Relaxed structures from a DFT study of the reaction Cl* + H* → HCl(g) (recombinative desorption) at neighbouring atoms of two dimers in one row (Si-Cl and Si-H) on otherwise clean Si(001)-2×1, strained by +1.5% in its plane

They can include metastable forms and reference structures, such as a clean host or a free molecule. Learned potentials proposed many of the starting structures, and made any amorphous part.

A slab (ClH33Si112), relaxed in r2SCAN+rVV10 with the first 64 atoms held:
146
Lattice="15.6054 0 0 0 15.6054 0 0 0 22.5" pbc="T T F"
H 1.951 0.807 6
H 5.852 0.807 6
H 9.753 0.807 6
H 13.655 0.807 6
H 1.951 3.094 6
H 5.852 3.094 6
H 9.753 3.094 6
H 13.655 3.094 6
H 1.951 4.708 6
H 5.852 4.708 6
H 9.753 4.708 6
H 13.655 4.708 6
H 1.951 6.996 6
H 5.852 6.996 6
H 9.753 6.996 6
H 13.655 6.996 6
H 1.951 8.61 6
H 5.852 8.61 6
H 9.753 8.61 6
H 13.655 8.61 6
H 1.951 10.897 6
H 5.852 10.897 6
H 9.753 10.897 6
H 13.655 10.897 6
H 1.951 12.511 6
H 5.852 12.511 6
H 9.753 12.511 6
H 13.655 12.511 6
H 1.951 14.798 6
H 5.852 14.798 6
H 9.753 14.798 6
H 13.655 14.798 6
Si 1.951 1.951 6.955
Si 5.852 1.951 6.955
Si 9.753 1.951 6.955
Si 13.655 1.951 6.955
Si 1.951 5.852 6.955
Si 5.852 5.852 6.955
Si 9.753 5.852 6.955
Si 13.655 5.852 6.955
Si 1.951 9.753 6.955
Si 5.852 9.753 6.955
Si 9.753 9.753 6.955
Si 13.655 9.753 6.955
Si 1.951 13.655 6.955
Si 5.852 13.655 6.955
Si 9.753 13.655 6.955
Si 13.655 13.655 6.955
Si 0 1.951 8.3
Si 3.901 1.951 8.3
Si 7.803 1.951 8.3
Si 11.704 1.951 8.3
Si 0 5.852 8.3
Si 3.901 5.852 8.3
Si 7.803 5.852 8.3
Si 11.704 5.852 8.3
Si 0 9.753 8.3
Si 3.901 9.753 8.3
Si 7.803 9.753 8.3
Si 11.704 9.753 8.3
Si 0 13.655 8.3
Si 3.901 13.655 8.3
Si 7.803 13.655 8.3
Si 11.704 13.655 8.3
Si 3.921 0 9.647
Si 11.716 0.001 9.647
Si 15.543 0.001 9.637
Si 3.957 3.899 9.631
Si 7.781 3.904 9.641
Si 11.759 3.904 9.643
Si 15.589 3.9 9.64
Si 3.917 7.803 9.641
Si 7.744 7.806 9.638
Si 11.726 7.805 9.641
Si 15.546 7.804 9.635
Si 3.963 11.707 9.633
Si 11.76 11.699 9.65
Si 15.594 11.706 9.642
Si 7.745 15.604 9.644
Si 7.794 11.696 9.657
Si 1.918 -0.001 10.878
Si 1.982 3.899 10.877
Si 9.774 3.9 10.887
Si 1.92 7.804 10.877
Si 9.73 7.821 10.876
Si 1.987 11.708 10.878
Si 9.791 11.688 10.922
Si 9.723 15.59 10.893
Si 13.629 0.001 11.085
Si 5.867 3.891 11.073
Si 13.683 3.897 11.081
Si 5.825 7.811 11.082
Si 13.635 7.809 11.082
Si 5.87 11.715 11.081
Si 13.688 11.715 11.083
Si 5.829 15.598 11.095
Si 1.949 1.949 12.185
Si 9.749 1.949 12.195
Si 1.95 5.851 12.182
Si 9.758 5.873 12.168
Si 9.744 9.716 12.246
Si 1.955 9.756 12.182
Si 1.953 13.656 12.191
Si 9.732 13.65 12.21
Si 5.847 1.951 12.484
Si 13.655 1.951 12.485
Si 5.817 5.843 12.452
Si 13.675 5.851 12.465
Si 5.835 9.767 12.472
Si 13.683 9.764 12.473
Si 5.868 13.652 12.501
Si 13.655 13.662 12.484
Si 0.116 1.847 13.713
Si 7.908 1.835 13.721
Si 11.586 2.047 13.708
Si 3.781 2.052 13.712
Si 3.775 5.746 13.714
Si 11.608 5.768 13.673
Si 7.88 5.88 13.655
Si 0.122 5.955 13.711
Si 0.131 9.656 13.711
Si 7.884 9.808 13.702
Si 3.781 9.863 13.713
Si 11.652 9.892 13.741
Si 3.792 13.553 13.713
Si 11.591 13.569 13.711
Si 7.94 13.683 13.724
Si 0.116 13.763 13.715
Si 0.999 3.9 14.438
Si 8.817 3.874 14.431
Si 2.906 7.806 14.437
Si 1 11.713 14.442
Si 2.904 15.603 14.44
Si 10.693 15.6 14.429
Si 10.906 7.843 14.476
Si 8.54 7.833 14.813
Si 8.572 11.724 14.915
Si 0.675 0.002 15.131
Si 3.227 3.899 15.132
Si 11.04 3.921 15.09
Si 0.676 7.804 15.125
Si 3.226 11.71 15.129
Si 11.008 11.728 15.101
Si 8.471 15.577 15.089
H 7.974 11.701 16.282
Cl 8.034 7.762 16.825

A slab (ClH33Si112), relaxed in r2SCAN+rVV10 with the first 64 atoms held:
146
Lattice="15.6054 0 0 0 15.6054 0 0 0 22.5" pbc="T T F"
H 1.951 0.807 6
H 5.852 0.807 6
H 9.753 0.807 6
H 13.655 0.807 6
H 1.951 3.094 6
H 5.852 3.094 6
H 9.753 3.094 6
H 13.655 3.094 6
H 1.951 4.708 6
H 5.852 4.708 6
H 9.753 4.708 6
H 13.655 4.708 6
H 1.951 6.996 6
H 5.852 6.996 6
H 9.753 6.996 6
H 13.655 6.996 6
H 1.951 8.61 6
H 5.852 8.61 6
H 9.753 8.61 6
H 13.655 8.61 6
H 1.951 10.897 6
H 5.852 10.897 6
H 9.753 10.897 6
H 13.655 10.897 6
H 1.951 12.511 6
H 5.852 12.511 6
H 9.753 12.511 6
H 13.655 12.511 6
H 1.951 14.798 6
H 5.852 14.798 6
H 9.753 14.798 6
H 13.655 14.798 6
Si 1.951 1.951 6.955
Si 5.852 1.951 6.955
Si 9.753 1.951 6.955
Si 13.655 1.951 6.955
Si 1.951 5.852 6.955
Si 5.852 5.852 6.955
Si 9.753 5.852 6.955
Si 13.655 5.852 6.955
Si 1.951 9.753 6.955
Si 5.852 9.753 6.955
Si 9.753 9.753 6.955
Si 13.655 9.753 6.955
Si 1.951 13.655 6.955
Si 5.852 13.655 6.955
Si 9.753 13.655 6.955
Si 13.655 13.655 6.955
Si 0 1.951 8.3
Si 3.901 1.951 8.3
Si 7.803 1.951 8.3
Si 11.704 1.951 8.3
Si 0 5.852 8.3
Si 3.901 5.852 8.3
Si 7.803 5.852 8.3
Si 11.704 5.852 8.3
Si 0 9.753 8.3
Si 3.901 9.753 8.3
Si 7.803 9.753 8.3
Si 11.704 9.753 8.3
Si 0 13.655 8.3
Si 3.901 13.655 8.3
Si 7.803 13.655 8.3
Si 11.704 13.655 8.3
Si 3.921 0 9.645
Si 11.716 0 9.646
Si 15.546 0.001 9.635
Si 3.959 3.899 9.634
Si 7.786 3.901 9.644
Si 11.757 3.904 9.647
Si 15.586 3.901 9.645
Si 3.92 7.802 9.642
Si 7.756 7.806 9.646
Si 11.728 7.804 9.641
Si 15.549 7.801 9.635
Si 3.96 11.706 9.634
Si 7.783 11.704 9.643
Si 11.754 11.701 9.645
Si 15.589 11.704 9.643
Si 7.745 15.603 9.644
Si 1.919 0.001 10.878
Si 1.982 3.9 10.878
Si 9.775 3.911 10.898
Si 1.922 7.801 10.878
Si 9.743 7.819 10.892
Si 1.983 11.705 10.878
Si 9.772 11.699 10.894
Si 9.724 15.6 10.895
Si 13.632 0.006 11.078
Si 5.871 3.892 11.077
Si 13.678 3.902 11.092
Si 5.831 7.804 11.083
Si 13.639 7.797 11.081
Si 5.869 11.71 11.08
Si 13.679 11.703 11.083
Si 5.828 15.601 11.093
Si 1.95 1.95 12.185
Si 9.748 1.953 12.2
Si 1.952 5.851 12.186
Si 9.781 5.873 12.194
Si 1.955 9.753 12.184
Si 9.754 9.757 12.21
Si 9.721 13.646 12.195
Si 1.953 13.656 12.186
Si 5.85 1.95 12.488
Si 13.657 1.948 12.487
Si 5.833 5.841 12.462
Si 13.658 5.852 12.488
Si 13.676 9.749 12.472
Si 5.842 9.76 12.47
Si 5.859 13.652 12.492
Si 13.674 13.661 12.467
Si 0.118 1.846 13.716
Si 7.911 1.838 13.728
Si 11.59 2.044 13.716
Si 3.782 2.052 13.714
Si 3.783 5.744 13.714
Si 11.591 5.792 13.711
Si 7.901 5.881 13.666
Si 0.12 5.954 13.713
Si 0.126 9.646 13.712
Si 7.907 9.768 13.682
Si 11.617 9.752 13.692
Si 3.786 9.858 13.71
Si 3.788 13.552 13.711
Si 11.606 13.615 13.677
Si 7.928 13.696 13.719
Si 0.122 13.761 13.715
Si 10.669 0.013 14.439
Si 0.999 3.9 14.44
Si 8.831 3.871 14.435
Si 2.911 7.802 14.439
Si 0.998 11.703 14.437
Si 2.903 15.603 14.44
Si 10.965 7.786 14.793
Si 10.918 11.691 14.838
Si 8.57 7.818 14.851
Si 8.513 11.714 14.887
Si 0.674 0 15.134
Si 3.228 3.898 15.132
Si 11.048 3.912 15.084
Si 0.683 7.799 15.128
Si 3.225 11.705 15.123
Si 8.451 15.576 15.102
H 8.024 11.691 16.295
Cl 7.827 7.8 16.794

A slab (ClH33Si112), relaxed in r2SCAN+rVV10 with the first 64 atoms held:
146
Lattice="15.6054 0 0 0 15.6054 0 0 0 25" pbc="T T F"
H 1.951 0.807 6
H 5.852 0.807 6
H 9.753 0.807 6
H 13.655 0.807 6
H 1.951 3.094 6
H 5.852 3.094 6
H 9.753 3.094 6
H 13.655 3.094 6
H 1.951 4.708 6
H 5.852 4.708 6
H 9.753 4.708 6
H 13.655 4.708 6
H 1.951 6.996 6
H 5.852 6.996 6
H 9.753 6.996 6
H 13.655 6.996 6
H 1.951 8.61 6
H 5.852 8.61 6
H 9.753 8.61 6
H 13.655 8.61 6
H 1.951 10.897 6
H 5.852 10.897 6
H 9.753 10.897 6
H 13.655 10.897 6
H 1.951 12.511 6
H 5.852 12.511 6
H 9.753 12.511 6
H 13.655 12.511 6
H 1.951 14.798 6
H 5.852 14.798 6
H 9.753 14.798 6
H 13.655 14.798 6
Si 1.951 1.951 6.955
Si 5.852 1.951 6.955
Si 9.753 1.951 6.955
Si 13.655 1.951 6.955
Si 1.951 5.852 6.955
Si 5.852 5.852 6.955
Si 9.753 5.852 6.955
Si 13.655 5.852 6.955
Si 1.951 9.753 6.955
Si 5.852 9.753 6.955
Si 9.753 9.753 6.955
Si 13.655 9.753 6.955
Si 1.951 13.655 6.955
Si 5.852 13.655 6.955
Si 9.753 13.655 6.955
Si 13.655 13.655 6.955
Si 0 1.951 8.3
Si 3.901 1.951 8.3
Si 7.803 1.951 8.3
Si 11.704 1.951 8.3
Si 0 5.852 8.3
Si 3.901 5.852 8.3
Si 7.803 5.852 8.3
Si 11.704 5.852 8.3
Si 0 9.753 8.3
Si 3.901 9.753 8.3
Si 7.803 9.753 8.3
Si 11.704 9.753 8.3
Si 0 13.655 8.3
Si 3.901 13.655 8.3
Si 7.803 13.655 8.3
Si 11.704 13.655 8.3
Si 3.921 0 9.647
Si 11.717 0.001 9.647
Si 15.543 0.001 9.637
Si 3.957 3.899 9.631
Si 7.781 3.903 9.64
Si 11.759 3.904 9.642
Si 15.59 3.9 9.64
Si 3.917 7.803 9.641
Si 7.744 7.806 9.638
Si 11.726 7.805 9.641
Si 15.546 7.804 9.635
Si 3.963 11.707 9.633
Si 15.594 11.706 9.642
Si 7.745 15.604 9.644
Si 7.794 11.696 9.658
Si 11.76 11.698 9.65
Si 1.918 -0.001 10.878
Si 1.981 3.899 10.877
Si 9.774 3.898 10.886
Si 1.919 7.804 10.878
Si 9.73 7.819 10.876
Si 1.987 11.709 10.878
Si 9.791 11.687 10.923
Si 9.723 15.589 10.893
Si 13.629 0.001 11.085
Si 5.867 3.891 11.073
Si 13.683 3.897 11.081
Si 5.825 7.811 11.082
Si 13.636 7.81 11.082
Si 5.87 11.715 11.081
Si 13.688 11.715 11.083
Si 5.829 15.598 11.095
Si 1.949 1.95 12.185
Si 9.749 1.948 12.195
Si 1.949 5.852 12.181
Si 9.758 5.871 12.168
Si 9.744 9.714 12.246
Si 1.955 9.756 12.182
Si 9.733 13.649 12.21
Si 1.953 13.656 12.191
Si 5.846 1.951 12.484
Si 13.655 1.951 12.485
Si 5.817 5.843 12.451
Si 13.675 5.852 12.464
Si 5.834 9.768 12.472
Si 13.684 9.765 12.474
Si 5.868 13.652 12.501
Si 13.655 13.662 12.485
Si 0.116 1.848 13.714
Si 7.908 1.835 13.72
Si 11.586 2.049 13.709
Si 3.781 2.053 13.713
Si 3.775 5.746 13.714
Si 11.607 5.77 13.672
Si 7.88 5.88 13.654
Si 0.122 5.955 13.712
Si 0.131 9.656 13.711
Si 7.883 9.808 13.702
Si 3.781 9.864 13.713
Si 11.652 9.896 13.742
Si 3.792 13.553 13.714
Si 11.591 13.57 13.711
Si 7.94 13.683 13.724
Si 0.116 13.763 13.715
Si 0.999 3.9 14.438
Si 8.816 3.875 14.432
Si 2.906 7.806 14.435
Si 1 11.713 14.443
Si 2.904 15.603 14.44
Si 10.694 15.601 14.429
Si 10.903 7.846 14.471
Si 8.539 7.833 14.813
Si 8.573 11.724 14.916
Si 0.675 0.002 15.131
Si 3.227 3.899 15.132
Si 11.04 3.923 15.089
Si 0.678 7.805 15.125
Si 3.226 11.71 15.13
Si 11.009 11.73 15.106
Si 8.471 15.577 15.087
H 7.971 11.7 16.281
Cl 8.043 7.761 16.827

A slab (ClH33Si112), relaxed in r2SCAN+rVV10 with the first 64 atoms held:
146
Lattice="15.6054 0 0 0 15.6054 0 0 0 25" pbc="T T F"
H 1.951 0.807 6
H 5.852 0.807 6
H 9.753 0.807 6
H 13.655 0.807 6
H 1.951 3.094 6
H 5.852 3.094 6
H 9.753 3.094 6
H 13.655 3.094 6
H 1.951 4.708 6
H 5.852 4.708 6
H 9.753 4.708 6
H 13.655 4.708 6
H 1.951 6.996 6
H 5.852 6.996 6
H 9.753 6.996 6
H 13.655 6.996 6
H 1.951 8.61 6
H 5.852 8.61 6
H 9.753 8.61 6
H 13.655 8.61 6
H 1.951 10.897 6
H 5.852 10.897 6
H 9.753 10.897 6
H 13.655 10.897 6
H 1.951 12.511 6
H 5.852 12.511 6
H 9.753 12.511 6
H 13.655 12.511 6
H 1.951 14.798 6
H 5.852 14.798 6
H 9.753 14.798 6
H 13.655 14.798 6
Si 1.951 1.951 6.955
Si 5.852 1.951 6.955
Si 9.753 1.951 6.955
Si 13.655 1.951 6.955
Si 1.951 5.852 6.955
Si 5.852 5.852 6.955
Si 9.753 5.852 6.955
Si 13.655 5.852 6.955
Si 1.951 9.753 6.955
Si 5.852 9.753 6.955
Si 9.753 9.753 6.955
Si 13.655 9.753 6.955
Si 1.951 13.655 6.955
Si 5.852 13.655 6.955
Si 9.753 13.655 6.955
Si 13.655 13.655 6.955
Si 0 1.951 8.3
Si 3.901 1.951 8.3
Si 7.803 1.951 8.3
Si 11.704 1.951 8.3
Si 0 5.852 8.3
Si 3.901 5.852 8.3
Si 7.803 5.852 8.3
Si 11.704 5.852 8.3
Si 0 9.753 8.3
Si 3.901 9.753 8.3
Si 7.803 9.753 8.3
Si 11.704 9.753 8.3
Si 0 13.655 8.3
Si 3.901 13.655 8.3
Si 7.803 13.655 8.3
Si 11.704 13.655 8.3
Si 3.921 0 9.645
Si 11.716 0 9.646
Si 15.546 0.002 9.635
Si 3.959 3.899 9.634
Si 7.786 3.901 9.644
Si 11.757 3.904 9.647
Si 15.586 3.901 9.645
Si 3.92 7.802 9.642
Si 7.756 7.806 9.646
Si 11.728 7.804 9.641
Si 15.549 7.801 9.635
Si 3.96 11.706 9.634
Si 7.783 11.703 9.643
Si 11.755 11.701 9.645
Si 15.589 11.704 9.643
Si 7.745 15.603 9.643
Si 1.919 0 10.877
Si 1.982 3.9 10.878
Si 9.775 3.911 10.898
Si 1.921 7.801 10.878
Si 9.743 7.818 10.892
Si 1.983 11.705 10.879
Si 9.772 11.699 10.893
Si 9.724 15.6 10.895
Si 13.632 0.006 11.079
Si 5.871 3.892 11.077
Si 13.678 3.902 11.092
Si 5.831 7.804 11.082
Si 13.639 7.797 11.081
Si 5.869 11.711 11.08
Si 13.679 11.703 11.083
Si 5.828 15.601 11.093
Si 1.95 1.95 12.185
Si 9.747 1.953 12.2
Si 1.952 5.851 12.186
Si 9.78 5.872 12.195
Si 1.955 9.753 12.184
Si 9.754 9.757 12.209
Si 9.72 13.646 12.194
Si 1.954 13.656 12.186
Si 5.85 1.95 12.488
Si 13.657 1.948 12.487
Si 5.832 5.842 12.461
Si 13.657 5.852 12.488
Si 13.676 9.749 12.472
Si 5.842 9.76 12.47
Si 5.86 13.653 12.492
Si 13.674 13.661 12.467
Si 0.119 1.846 13.715
Si 7.911 1.837 13.728
Si 11.589 2.045 13.716
Si 3.782 2.052 13.714
Si 3.783 5.744 13.714
Si 11.59 5.79 13.711
Si 7.901 5.88 13.666
Si 0.12 5.954 13.712
Si 0.126 9.646 13.711
Si 7.907 9.767 13.682
Si 11.616 9.752 13.691
Si 3.786 9.858 13.711
Si 3.788 13.553 13.711
Si 11.606 13.615 13.677
Si 7.929 13.697 13.719
Si 0.123 13.761 13.714
Si 10.669 0.014 14.438
Si 0.999 3.9 14.439
Si 8.828 3.871 14.437
Si 2.911 7.802 14.439
Si 0.999 11.704 14.436
Si 2.904 15.604 14.441
Si 10.965 7.785 14.793
Si 10.917 11.691 14.836
Si 8.57 7.817 14.851
Si 8.512 11.714 14.886
Si 0.675 0.001 15.134
Si 3.227 3.899 15.132
Si 11.047 3.912 15.085
Si 0.683 7.8 15.128
Si 3.225 11.706 15.123
Si 8.453 15.576 15.103
H 8.022 11.691 16.294
Cl 7.827 7.8 16.794

A slab (H32Si112), relaxed in r2SCAN+rVV10 with the first 64 atoms held:
144
Lattice="15.6054 0 0 0 15.6054 0 0 0 25" pbc="T T F"
H 1.951 0.807 6
H 5.852 0.807 6
H 9.753 0.807 6
H 13.655 0.807 6
H 1.951 3.094 6
H 5.852 3.094 6
H 9.753 3.094 6
H 13.655 3.094 6
H 1.951 4.708 6
H 5.852 4.708 6
H 9.753 4.708 6
H 13.655 4.708 6
H 1.951 6.996 6
H 5.852 6.996 6
H 9.753 6.996 6
H 13.655 6.996 6
H 1.951 8.61 6
H 5.852 8.61 6
H 9.753 8.61 6
H 13.655 8.61 6
H 1.951 10.897 6
H 5.852 10.897 6
H 9.753 10.897 6
H 13.655 10.897 6
H 1.951 12.511 6
H 5.852 12.511 6
H 9.753 12.511 6
H 13.655 12.511 6
H 1.951 14.798 6
H 5.852 14.798 6
H 9.753 14.798 6
H 13.655 14.798 6
Si 1.951 1.951 6.955
Si 5.852 1.951 6.955
Si 9.753 1.951 6.955
Si 13.655 1.951 6.955
Si 1.951 5.852 6.955
Si 5.852 5.852 6.955
Si 9.753 5.852 6.955
Si 13.655 5.852 6.955
Si 1.951 9.753 6.955
Si 5.852 9.753 6.955
Si 9.753 9.753 6.955
Si 13.655 9.753 6.955
Si 1.951 13.655 6.955
Si 5.852 13.655 6.955
Si 9.753 13.655 6.955
Si 13.655 13.655 6.955
Si 0 1.951 8.3
Si 3.901 1.951 8.3
Si 7.803 1.951 8.3
Si 11.704 1.951 8.3
Si 0 5.852 8.3
Si 3.901 5.852 8.3
Si 7.803 5.852 8.3
Si 11.704 5.852 8.3
Si 0 9.753 8.3
Si 3.901 9.753 8.3
Si 7.803 9.753 8.3
Si 11.704 9.753 8.3
Si 0 13.655 8.3
Si 3.901 13.655 8.3
Si 7.803 13.655 8.3
Si 11.704 13.655 8.3
Si 3.92 0 9.644
Si 7.745 0 9.64
Si 11.721 0.003 9.64
Si 15.547 0.002 9.634
Si 3.96 3.899 9.634
Si 7.786 3.899 9.641
Si 11.762 3.901 9.641
Si 15.587 3.901 9.644
Si 3.921 7.802 9.644
Si 7.759 7.804 9.649
Si 11.723 7.802 9.643
Si 15.546 7.801 9.637
Si 3.961 11.705 9.637
Si 7.784 11.705 9.644
Si 11.748 11.703 9.649
Si 15.586 11.704 9.645
Si 1.919 0.001 10.878
Si 9.727 0.003 10.882
Si 1.982 3.901 10.878
Si 9.779 3.898 10.883
Si 1.92 7.802 10.878
Si 9.741 7.806 10.903
Si 1.981 11.705 10.879
Si 9.766 11.7 10.904
Si 5.827 0 11.09
Si 13.633 0.009 11.076
Si 5.873 3.893 11.076
Si 13.679 3.902 11.09
Si 5.833 7.802 11.087
Si 13.633 7.795 11.085
Si 5.874 11.711 11.085
Si 13.673 11.704 11.087
Si 1.951 1.951 12.185
Si 9.753 1.95 12.193
Si 9.782 5.846 12.187
Si 1.95 5.851 12.186
Si 1.95 9.753 12.183
Si 9.753 9.753 12.223
Si 1.952 13.656 12.186
Si 9.724 13.661 12.186
Si 13.656 1.949 12.487
Si 5.85 1.952 12.486
Si 5.833 5.84 12.467
Si 13.653 5.848 12.492
Si 13.673 9.748 12.478
Si 5.833 9.758 12.478
Si 5.853 13.659 12.492
Si 13.673 13.668 12.467
Si 0.119 1.847 13.714
Si 7.914 1.842 13.721
Si 3.783 2.054 13.714
Si 11.592 2.059 13.721
Si 3.78 5.744 13.715
Si 11.583 5.749 13.712
Si 7.905 5.858 13.671
Si 0.117 5.952 13.713
Si 0.124 9.647 13.714
Si 7.892 9.743 13.703
Si 11.615 9.761 13.703
Si 3.777 9.859 13.714
Si 3.784 13.555 13.714
Si 11.601 13.648 13.67
Si 0.121 13.763 13.715
Si 7.922 13.76 13.712
Si 2.901 0.001 14.44
Si 10.663 0.042 14.439
Si 1 3.9 14.44
Si 8.843 3.859 14.438
Si 2.906 7.801 14.438
Si 0.992 11.706 14.439
Si 10.919 7.768 14.706
Si 8.595 11.738 14.693
Si 8.607 7.791 14.798
Si 10.904 11.715 14.8
Si 0.673 0.003 15.134
Si 8.443 0.001 15.137
Si 3.228 3.898 15.135
Si 11.062 3.901 15.135
Si 0.679 7.799 15.128
Si 3.22 11.708 15.126

A slab (H32Si112), relaxed in r2SCAN+rVV10 with the first 64 atoms held:
144
Lattice="15.6054 0 0 0 15.6054 0 0 0 25" pbc="T T F"
H 1.951 0.807 6
H 5.852 0.807 6
H 9.753 0.807 6
H 13.655 0.807 6
H 1.951 3.094 6
H 5.852 3.094 6
H 9.753 3.094 6
H 13.655 3.094 6
H 1.951 4.708 6
H 5.852 4.708 6
H 9.753 4.708 6
H 13.655 4.708 6
H 1.951 6.996 6
H 5.852 6.996 6
H 9.753 6.996 6
H 13.655 6.996 6
H 1.951 8.61 6
H 5.852 8.61 6
H 9.753 8.61 6
H 13.655 8.61 6
H 1.951 10.897 6
H 5.852 10.897 6
H 9.753 10.897 6
H 13.655 10.897 6
H 1.951 12.511 6
H 5.852 12.511 6
H 9.753 12.511 6
H 13.655 12.511 6
H 1.951 14.798 6
H 5.852 14.798 6
H 9.753 14.798 6
H 13.655 14.798 6
Si 1.951 1.951 6.955
Si 5.852 1.951 6.955
Si 9.753 1.951 6.955
Si 13.655 1.951 6.955
Si 1.951 5.852 6.955
Si 5.852 5.852 6.955
Si 9.753 5.852 6.955
Si 13.655 5.852 6.955
Si 1.951 9.753 6.955
Si 5.852 9.753 6.955
Si 9.753 9.753 6.955
Si 13.655 9.753 6.955
Si 1.951 13.655 6.955
Si 5.852 13.655 6.955
Si 9.753 13.655 6.955
Si 13.655 13.655 6.955
Si 0 1.951 8.3
Si 3.901 1.951 8.3
Si 7.803 1.951 8.3
Si 11.704 1.951 8.3
Si 0 5.852 8.3
Si 3.901 5.852 8.3
Si 7.803 5.852 8.3
Si 11.704 5.852 8.3
Si 0 9.753 8.3
Si 3.901 9.753 8.3
Si 7.803 9.753 8.3
Si 11.704 9.753 8.3
Si 0 13.655 8.3
Si 3.901 13.655 8.3
Si 7.803 13.655 8.3
Si 11.704 13.655 8.3
Si 3.966 0 9.639
Si 7.788 0 9.645
Si 11.769 0 9.639
Si 15.591 0 9.644
Si 3.916 3.901 9.644
Si 7.738 3.901 9.639
Si 11.718 3.901 9.644
Si 15.54 3.901 9.639
Si 3.966 7.803 9.639
Si 7.788 7.803 9.645
Si 11.769 7.803 9.639
Si 15.591 7.803 9.645
Si 3.916 11.704 9.644
Si 7.738 11.704 9.639
Si 11.719 11.704 9.644
Si 15.54 11.704 9.639
Si 1.986 0 10.879
Si 9.789 0 10.879
Si 1.915 3.901 10.879
Si 9.718 3.901 10.879
Si 1.986 7.802 10.879
Si 9.789 7.802 10.879
Si 1.915 11.704 10.879
Si 9.718 11.704 10.879
Si 5.88 0.001 11.09
Si 13.683 0 11.09
Si 5.824 3.902 11.09
Si 13.626 3.901 11.09
Si 5.881 7.803 11.09
Si 13.683 7.803 11.09
Si 5.824 11.704 11.09
Si 13.626 11.704 11.09
Si 1.95 1.95 12.186
Si 9.753 1.951 12.187
Si 1.951 5.852 12.186
Si 9.753 5.851 12.186
Si 1.95 9.753 12.186
Si 9.753 9.753 12.187
Si 1.95 13.654 12.187
Si 9.753 13.654 12.186
Si 5.852 1.951 12.488
Si 13.655 1.951 12.487
Si 5.852 5.852 12.488
Si 13.654 5.852 12.488
Si 5.852 9.754 12.487
Si 13.655 9.753 12.488
Si 5.852 13.655 12.488
Si 13.655 13.654 12.488
Si 3.784 1.85 13.714
Si 11.587 1.848 13.715
Si 0.118 2.053 13.715
Si 7.92 2.054 13.716
Si 0.118 5.747 13.715
Si 7.921 5.749 13.715
Si 3.784 5.956 13.715
Si 11.586 5.956 13.715
Si 3.783 9.652 13.714
Si 11.586 9.651 13.715
Si 0.118 9.855 13.715
Si 7.92 9.857 13.716
Si 0.117 13.551 13.716
Si 7.92 13.552 13.715
Si 3.784 13.759 13.716
Si 11.586 13.758 13.714
Si 0.998 0 14.441
Si 8.801 0 14.44
Si 2.903 3.903 14.442
Si 10.705 3.902 14.441
Si 0.998 7.801 14.441
Si 8.801 7.804 14.441
Si 2.903 11.706 14.442
Si 10.705 11.704 14.441
Si 3.227 0.002 15.13
Si 11.029 0 15.13
Si 0.674 3.9 15.132
Si 8.477 3.901 15.132
Si 3.227 7.804 15.13
Si 11.029 7.804 15.13
Si 0.674 11.703 15.132
Si 8.476 11.705 15.132
